Relaxed surfaces of WAlB (Cmcm)

Miller indices refer to the conventional cell with roughly a = 3.2 Å, b = 13.9 Å, c = 3.1 Å. A slab's termination, or an adsorbate's site, needn't be the most stable one. Unless it was free, the lattice is the bulk crystal's, which may come from another functional.

A (010) slab (4 Al, 4 B and 4 W atoms), relaxed in PBEsol:
12
Lattice="3.1021 0 0 0 3.1918 0 0 0 27.2564" pbc="T T F"
Al 0.776 0 7.334
W 2.327 1.596 8.931
B 0.776 0 9.652
B 2.327 0 10.622
W 0.776 1.596 11.396
Al 2.327 0 12.925
Al 0.776 1.596 14.331
W 2.327 0 15.86
B 0.776 1.596 16.634
B 2.327 1.596 17.604
W 0.776 0 18.326
Al 2.327 1.596 19.922

A (170) slab (14 Al, 14 B and 14 W atoms), relaxed in PBEsol:
42
Lattice="3.1021 0 0 0 13.1605 0 0 0 26.2081" pbc="T T F"
Al 2.327 7.335 7.472
B 2.327 3.526 7.722
B 0.776 2.862 7.871
W 0.776 5.191 7.999
W 2.327 1.298 8.247
Al 0.776 12.221 8.166
Al 2.327 10.002 8.914
B 2.327 6.119 9.421
W 0.776 7.825 9.661
W 2.327 3.881 10.007
B 0.776 5.555 10.229
Al 0.776 1.659 10.309
Al 2.327 12.626 10.49
B 2.327 8.787 11.076
W 0.776 10.489 11.23
W 2.327 6.523 11.705
B 0.776 8.286 11.927
Al 0.776 4.319 12.109
Al 2.327 2.221 12.343
B 2.327 11.471 12.67
W 0.776 0.046 12.806
W 2.327 9.24 13.402
B 0.776 10.976 13.538
Al 0.776 7.065 13.865
Al 2.327 4.966 14.099
B 2.327 1 14.281
W 0.776 2.763 14.503
W 2.327 11.957 14.978
B 0.776 0.499 15.132
Al 0.776 9.82 15.718
Al 2.327 7.626 15.899
B 2.327 3.731 15.979
W 0.776 5.405 16.201
W 2.327 1.46 16.547
B 0.776 3.167 16.787
Al 0.776 12.444 17.294
W 0.776 7.988 17.961
Al 2.327 10.226 18.042
W 2.327 4.095 18.209
B 2.327 6.424 18.337
B 0.776 5.76 18.486
Al 0.776 1.951 18.736

A (111) slab (10 Al, 10 B and 10 W atoms), relaxed in PBEsol:
30
Lattice="4.4509 0 0 -1.1444 7.0456 0 0 0 24.4746" pbc="T T F"
B 3.958 0.402 7.472
Al 3.94 2.612 7.494
W 1.706 1.05 7.673
Al 1.712 3.98 7.798
B 1.737 6.196 8.004
W -0.496 5.623 8.272
B 1.787 0.041 9.618
W 3.984 0.783 9.748
Al 1.761 2.324 9.925
Al -0.473 3.671 10.055
W 1.765 5.206 10.403
B -0.462 5.954 10.502
B 2.901 6.728 11.79
W 1.806 0.439 11.895
Al 4.035 1.971 12.115
Al 1.814 3.319 12.36
W -0.408 4.851 12.579
B 1.804 5.607 12.685
B 0.715 6.381 13.973
W 4.084 0.084 14.072
Al 1.87 1.619 14.42
Al -0.363 2.966 14.55
W 1.865 4.507 14.726
B -0.389 5.248 14.857
W 0.75 6.713 16.202
B 2.967 6.139 16.471
Al 4.137 1.31 16.676
W -0.308 4.24 16.801
Al 1.909 2.678 16.98
B 1.891 4.888 17.002

A (150) slab (10 Al, 10 B and 10 W atoms), relaxed in PBEsol:
30
Lattice="3.1021 0 0 0 10.5865 0 0 0 23.8478" pbc="T T F"
Al 0.776 7.93 7.311
B 0.776 1.143 7.494
B 2.327 1.821 7.483
Al 2.327 5.623 7.641
W 2.327 10.14 7.66
W 0.776 3.405 8.003
B 2.327 4.169 9.531
Al 2.327 8.041 9.615
W 2.327 1.877 9.815
Al 0.776 10.228 9.764
W 0.776 5.828 9.979
B 0.776 3.505 10.271
B 2.327 6.57 11.541
W 2.327 4.248 11.878
Al 2.327 10.492 11.861
Al 0.776 2.015 11.987
W 0.776 8.259 11.97
B 0.776 5.937 12.306
B 2.327 9.003 13.577
W 2.327 6.679 13.869
W 0.776 0.043 14.032
Al 2.327 2.279 14.084
Al 0.776 4.466 14.233
B 0.776 8.338 14.316
W 2.327 9.102 15.845
W 0.776 2.367 16.187
Al 0.776 6.884 16.207
B 0.776 0.1 16.365
B 2.327 0.778 16.354
Al 2.327 4.577 16.536
